Relaxed point defects in Ti3NbC2 (R-3m)

Each is one defect in a periodic cell, named by the atoms that it adds and removes. Nearby atoms may have rearranged, and its site needn't be the most stable one. Unless it was free, the lattice is the bulk crystal's, which may come from another functional.

Si in place of one C atom (C23Nb12SiTi36), relaxed in r2SCAN:
72
Lattice="3.0983 -1.7888 9.6994 3.0983 8.9442 -4.8497 -9.295 5.3665 0" pbc="T T T"
Ti -3.084 10.692 -3.7
Ti 1.35 7.939 -3.629
Nb 0.013 3.604 -1.199
Nb -3.092 8.968 -1.168
Ti -4.604 6.275 -1.131
Ti -1.542 6.282 -1.15
Ti 1.566 6.257 -1.145
Ti -6.166 8.987 -1.136
Ti -0.011 8.969 -1.142
Ti -4.629 11.627 -1.11
C -4.644 2.685 0.001
C -1.569 2.734 -0.012
Si -9.292 5.368 -0.002
C -6.139 5.373 0.014
C -3.078 5.397 0.001
C 0.007 5.389 -0.009
C -7.713 8.102 0.001
C -4.627 8.065 0.013
C -1.541 8.061 0.001
C 1.561 8.065 -0.034
C -3.087 10.749 0.036
C -6.181 10.756 0.002
Ti -1.555 4.514 1.133
Ti 1.574 4.517 1.139
Ti 3.092 7.169 1.113
Ti -4.655 9.849 1.148
Ti -1.518 9.84 1.144
Nb -3.109 1.798 1.186
Ti 0 2.022 1.221
Ti -7.553 4.365 1.239
Ti -4.602 4.486 1.15
Nb -6.176 7.178 1.202
Ti -3.079 7.17 1.152
Nb 0.021 7.17 1.17
Nb 0.01 -0.002 3.594
Ti -3.091 10.501 3.631
Ti -4.657 2.693 3.733
Ti -1.573 2.686 3.708
Ti 1.564 2.677 3.704
Nb 3.085 5.348 3.65
Ti -6.183 5.357 3.74
Nb -3.113 5.356 3.682
Ti -0.012 5.356 3.7
Ti -4.666 8.008 3.714
Ti -1.536 8.011 3.719
Ti 1.51 8.04 3.702
C -0.004 1.777 4.816
C 1.536 4.46 4.84
C 3.048 7.153 4.837
C -3.095 1.791 4.851
C -7.743 4.474 4.851
C -4.652 4.461 4.886
C -1.551 4.466 4.851
C -6.206 7.136 4.852
C -3.098 7.136 4.863
C -0.013 7.128 4.851
C -4.673 9.79 4.851
C -1.523 9.792 4.864
Ti -1.534 0.89 5.969
Ti 1.538 0.9 5.962
Ti 3.075 3.539 5.988
Ti -3.081 3.556 5.994
Nb 0.001 3.559 6.02
Ti -1.549 6.243 6.002
Ti -4.657 6.268 5.998
Ti 1.513 6.251 5.983
Nb -6.2 3.583 6.109
Nb -3.104 8.921 6.052
Ti 1.361 -0.782 8.462
Nb -3.082 1.783 8.515
Ti -4.44 4.587 8.48
Ti -0.007 1.834 8.552
